Relaxed surfaces of Zn3WO6 (P-421m)

Miller indices refer to the conventional cell with roughly a = 4.6 Å, c = 10.8 Å. A slab's termination, or an adsorbate's site, needn't be the most stable one. Unless it was free, the lattice is the bulk crystal's, which may come from another functional.

A (102) slab (36 O, 6 W and 18 Zn atoms), relaxed in r2SCAN+rVV10:
60
Lattice="4.6395 0 0 0 14.1686 0 0 0 24.7022" pbc="T T F"
O 3.747 3.675 7.144
O 1.351 14.055 7.492
O 1.083 11.035 8.002
Zn 0.182 12.646 8.043
O 1.092 7.81 8.168
O 3.716 1.291 8.295
Zn 0.211 9.439 8.271
Zn 0.091 6.304 8.513
W 4.478 3.063 8.572
O 0.964 4.636 8.681
W 2.243 0.359 8.959
O 1.406 2.121 8.961
O 3.212 12.872 8.954
Zn 2.356 11.202 9.465
O 3.469 9.593 9.621
Zn 2.266 8.049 9.719
O 3.368 6.425 9.884
O 3.583 3.473 10.122
Zn 2.215 4.859 10.114
O 1.019 13.879 10.207
O 3.318 0.764 10.802
O 1.414 11.105 11.195
O 1.061 8.131 11.328
Zn 4.591 9.803 11.277
Zn 4.568 6.548 11.464
O 1.067 4.948 11.688
W 4.547 0.037 11.877
Zn 4.597 3.327 11.857
O 3.723 12.513 11.871
O 0.945 1.696 12.046
O 3.264 9.93 12.657
Zn 2.278 8.299 12.845
W 2.227 11.589 12.825
O 1.403 13.281 12.831
O 3.387 6.678 13.014
Zn 2.248 5.078 13.238
Zn 2.271 1.823 13.425
O 3.381 3.495 13.374
O 3.734 0.521 13.507
O 0.998 10.862 13.9
O 3.338 11.916 14.495
Zn 4.535 6.767 14.588
O 1.263 8.153 14.58
O 1.049 5.201 14.818
Zn 4.586 3.577 14.983
O 1.149 2.033 15.081
Zn 0.037 0.424 15.238
O 3.726 9.505 15.741
W 4.563 11.267 15.743
O 0.893 12.922 15.748
O 3.284 6.99 16.021
W 2.159 8.562 16.13
Zn 2.411 5.322 16.19
Zn 2.531 2.187 16.431
O 1.397 10.335 16.407
O 3.412 3.816 16.535
O 3.403 0.591 16.7
Zn 2.502 13.149 16.659
O 3.671 11.74 17.211
O 1.427 7.951 17.558

A (103) slab (48 O, 8 W and 24 Zn atoms), relaxed in r2SCAN+rVV10:
80
Lattice="4.6395 0 0 0 17.5606 0 0 0 27.5641" pbc="T T F"
O 1.25 6.041 7.55
O 1.444 9.068 7.751
Zn 0.071 4.79 7.957
Zn 0.263 7.621 8.022
O 3.879 12.82 8.112
O 3.277 7.591 8.949
O 3.772 10.291 8.86
O 3.456 4.202 9.04
Zn 2.408 5.844 9.189
W 2.306 9.232 9.316
W 4.544 11.98 9.45
O 1.47 11.001 9.607
O 0.969 13.54 9.927
Zn 0.101 15.198 10.161
O 1.041 16.781 10.153
O 1.036 8.409 10.379
Zn 0.164 0.805 10.573
O 0.999 2.434 10.643
Zn 4.59 4 10.67
O 1.329 5.465 10.775
O 3.598 12.1 11.038
O 3.328 9.27 11.165
Zn 2.233 13.451 11.365
O 3.351 15.057 11.509
Zn 2.245 16.686 11.692
O 3.602 6.735 11.759
O 3.407 0.68 11.93
O 3.197 4.024 12.022
Zn 2.282 2.315 12.054
W 4.577 8.421 12.163
W 2.251 5.598 12.415
O 0.919 10.018 12.596
Zn 4.561 11.665 12.738
O 1.285 7.289 12.811
O 1.064 13.26 12.928
Zn 4.554 14.864 13.079
O 1.039 16.446 13.301
O 0.964 4.726 13.406
Zn 4.557 0.527 13.552
O 1.366 1.824 13.768
O 3.686 8.569 13.796
Zn 2.238 9.866 14.012
O 3.284 5.667 14.158
O 3.358 11.508 14.264
Zn 2.235 13.09 14.486
O 3.384 14.694 14.636
O 3.604 3.104 14.753
Zn 2.241 16.289 14.826
O 3.239 0.375 14.968
W 4.57 4.795 15.149
W 2.257 1.972 15.401
O 0.877 6.369 15.542
Zn 4.602 8.078 15.51
O 1.088 9.714 15.634
O 1.282 3.658 15.805
Zn 4.565 11.267 15.872
O 1.031 12.897 16.055
Zn 4.553 14.503 16.199
O 1.009 1.123 16.399
O 1.278 15.854 16.526
O 3.648 4.929 16.789
Zn 2.27 6.394 16.894
O 3.318 7.959 16.921
Zn 2.484 9.588 16.991
O 3.356 1.984 17.185
O 3.361 11.173 17.411
Zn 2.421 12.756 17.403
O 3.289 14.414 17.637
O 3.789 16.953 17.957
W 2.224 15.973 18.114
W 4.626 1.161 18.248
Zn 0.088 4.549 18.375
O 1.137 6.191 18.524
O 0.957 2.803 18.615
O 1.453 0.102 18.704
Zn 2.583 2.772 19.542
O 1.559 15.133 19.452
Zn 2.391 5.603 19.607
O 3.764 1.326 19.813
O 3.569 4.352 20.014

A (111) slab (48 O, 8 W and 24 Zn atoms), relaxed in r2SCAN+rVV10 with the first 28 atoms held:
80
Lattice="6.5613 0 0 3.2806 11.1988 0 0 0 26.9694" pbc="T T F"
Zn 3.281 6.225 11.452
Zn 6.561 6.225 11.452
O 4.921 7.286 11.729
O 8.202 7.259 11.816
W 1.64 1.934 11.853
O 3.476 2.158 11.921
O 6.366 2.158 11.921
W 4.921 3.499 12.332
O 1.64 0.266 12.733
O 3.591 4.777 12.724
O 6.251 4.777 12.724
Zn 3.281 10.406 12.733
Zn 6.561 10.406 12.733
O 4.921 0.084 13.326
O 1.64 2.851 13.645
Zn 4.921 7.778 13.643
Zn 8.202 7.892 13.678
O 4.921 2.737 14.019
O 3.326 8.878 13.98
O 6.516 8.878 13.98
Zn 3.281 5.264 14.589
Zn 6.561 5.264 14.589
O 8.202 6.325 14.866
W 4.921 0.973 14.989
O 4.921 6.298 14.953
O 3.085 1.197 15.058
O 6.757 1.197 15.058
W 1.64 2.538 15.469
O 4.921 4.1 7.4
O 1.64 5.29 7.581
Zn 4.921 9.352 7.65
Zn 8.202 9.759 7.707
O 3.373 10.381 7.778
O 6.469 10.381 7.778
O 4.921 7.489 7.93
Zn 3.186 6.752 8.202
Zn 6.656 6.752 8.202
O 8.202 7.968 8.548
O 3.003 3.004 8.758
O 6.838 3.004 8.758
W 4.921 3.079 8.784
O 4.921 1.191 8.987
W 1.64 4.306 9.134
Zn 3.233 0.221 9.4
Zn 6.609 0.221 9.4
O 3.019 5.544 9.716
O 6.823 5.544 9.716
O 1.64 0.981 10.206
Zn 8.202 8.661 10.418
O 4.921 3.88 10.465
Zn 4.921 8.969 10.762
O 3.21 9.839 10.807
O 6.632 9.839 10.807
O 1.64 3.645 10.958
Zn 3.24 9.381 15.848
Zn 6.602 9.381 15.848
O 2.96 3.758 15.872
O 6.882 3.758 15.872
O 8.202 10.541 15.94
O 4.921 10.335 16.464
O 4.921 1.955 16.768
Zn 8.202 6.809 16.862
Zn 4.921 6.895 16.875
O 3.253 7.955 17.115
O 6.589 7.955 17.115
O 1.64 1.675 17.209
Zn 3.265 4.446 17.947
Zn 6.577 4.446 17.947
O 4.921 5.313 17.893
O 1.64 5.34 18.052
W 4.921 11.183 18.063
W 4.921 1.707 18.509
O 3.409 0.221 18.602
O 6.433 0.221 18.602
O 3.609 2.775 19.004
O 6.233 2.775 19.004
Zn 3.14 8.715 18.965
Zn 6.701 8.715 18.965
O 4.921 9.533 19.04
O 8.202 8.652 19.927

A (001) slab (12 O, 2 W and 6 Zn atoms), relaxed in r2SCAN+rVV10:
20
Lattice="4.6395 0 0 0 4.6395 0 0 0 24.2794" pbc="T T F"
O 3.326 1.007 6.753
O 1.313 3.633 6.753
W 2.32 0 7.697
O 1.284 1.036 8.899
O 3.356 3.604 8.899
Zn 0 0 9.946
Zn 2.32 2.32 9.946
O 3.5 1.18 11.045
O 1.14 3.459 11.045
Zn 2.32 0 12.103
Zn 0 2.32 12.176
O 1.18 1.14 13.234
O 3.459 3.5 13.234
Zn 0 0 14.334
Zn 2.32 2.32 14.334
O 3.604 1.284 15.381
O 1.036 3.356 15.381
W 0 2.32 16.582
O 1.007 1.313 17.526
O 3.633 3.326 17.526

A (102) slab (60 O, 10 W and 30 Zn atoms), relaxed in r2SCAN+rVV10 with the first 40 atoms held:
100
Lattice="4.6395 0 0 0 14.1686 0 0 0 31.7145" pbc="T T F"
O 3.26 9.893 12.527
W 2.32 11.519 12.692
O 1.298 13.248 12.838
Zn 2.32 8.225 12.907
O 3.512 6.659 13.041
Zn 2.32 5.098 13.266
O 3.448 3.49 13.365
Zn 2.32 1.882 13.549
O 3.699 0.501 13.597
O 1.022 10.846 13.826
O 3.342 11.91 14.382
O 1.379 8.086 14.611
Zn 0 6.706 14.66
O 1.128 5.097 14.843
Zn 0 3.489 14.942
O 1.192 1.929 15.167
Zn 0 0.362 15.302
O 3.618 9.508 15.37
W 0 11.237 15.517
O 0.941 12.863 15.682
O 3.26 6.854 16.033
W 2.32 8.481 16.198
O 1.298 10.21 16.344
Zn 2.32 5.187 16.413
O 3.512 3.62 16.548
Zn 2.32 2.06 16.773
O 3.448 0.452 16.871
O 3.699 11.631 17.103
Zn 2.32 13.012 17.055
O 1.022 7.808 17.332
O 3.342 8.871 17.888
O 1.379 5.048 18.118
Zn 0 3.667 18.166
O 1.128 2.059 18.349
Zn 0 0.451 18.448
O 1.192 13.059 18.673
Zn 0 11.493 18.808
O 3.618 6.469 18.877
W 0 8.199 19.023
O 0.941 9.825 19.188
O 3.855 3.622 7.12
O 1.416 14.049 7.566
O 1.104 11.041 7.928
Zn 0.212 12.661 8.044
O 1.143 7.802 8.15
Zn 0.262 9.431 8.203
O 3.789 1.272 8.361
Zn 0.153 6.289 8.503
W 4.55 3.031 8.574
O 1.024 4.63 8.68
W 2.3 0.348 9.048
O 1.492 2.131 8.993
O 3.268 12.857 9.008
Zn 2.386 11.171 9.38
O 3.512 9.577 9.557
Zn 2.322 8.026 9.699
O 3.44 6.422 9.885
O 3.65 3.478 10.118
Zn 2.28 4.857 10.099
O 1.053 13.926 10.275
O 3.363 0.759 10.866
O 1.391 11.108 11.102
Zn 0.018 9.728 11.192
O 1.146 8.107 11.325
Zn 4.639 6.535 11.466
O 1.16 4.951 11.694
Zn 0.004 3.379 11.834
O 3.631 12.534 11.863
W 4.622 0.108 11.994
O 0.96 1.733 12.155
O 3.28 3.816 19.559
W 2.302 5.441 19.72
Zn 2.324 2.17 19.881
O 1.311 7.184 19.851
O 3.48 0.598 20.02
Zn 2.319 13.183 20.248
O 3.466 11.611 20.39
Zn 2.338 9.989 20.522
O 3.711 8.61 20.613
O 1.043 4.79 20.848
O 3.373 5.792 21.44
Zn 4.6 0.692 21.615
O 1.33 2.071 21.596
O 1.12 13.296 21.829
Zn 0.002 11.691 22.015
O 1.192 10.141 22.157
Zn 0.066 8.546 22.334
O 3.811 3.418 22.721
W 4.62 5.202 22.666
O 0.948 6.861 22.707
O 3.344 0.919 23.035
W 2.23 2.518 23.141
Zn 2.473 13.429 23.211
O 1.47 4.277 23.354
Zn 2.582 10.287 23.511
O 3.463 11.916 23.565
Zn 2.532 7.057 23.67
O 3.424 8.677 23.787
O 3.736 5.669 24.148
O 1.535 1.927 24.594
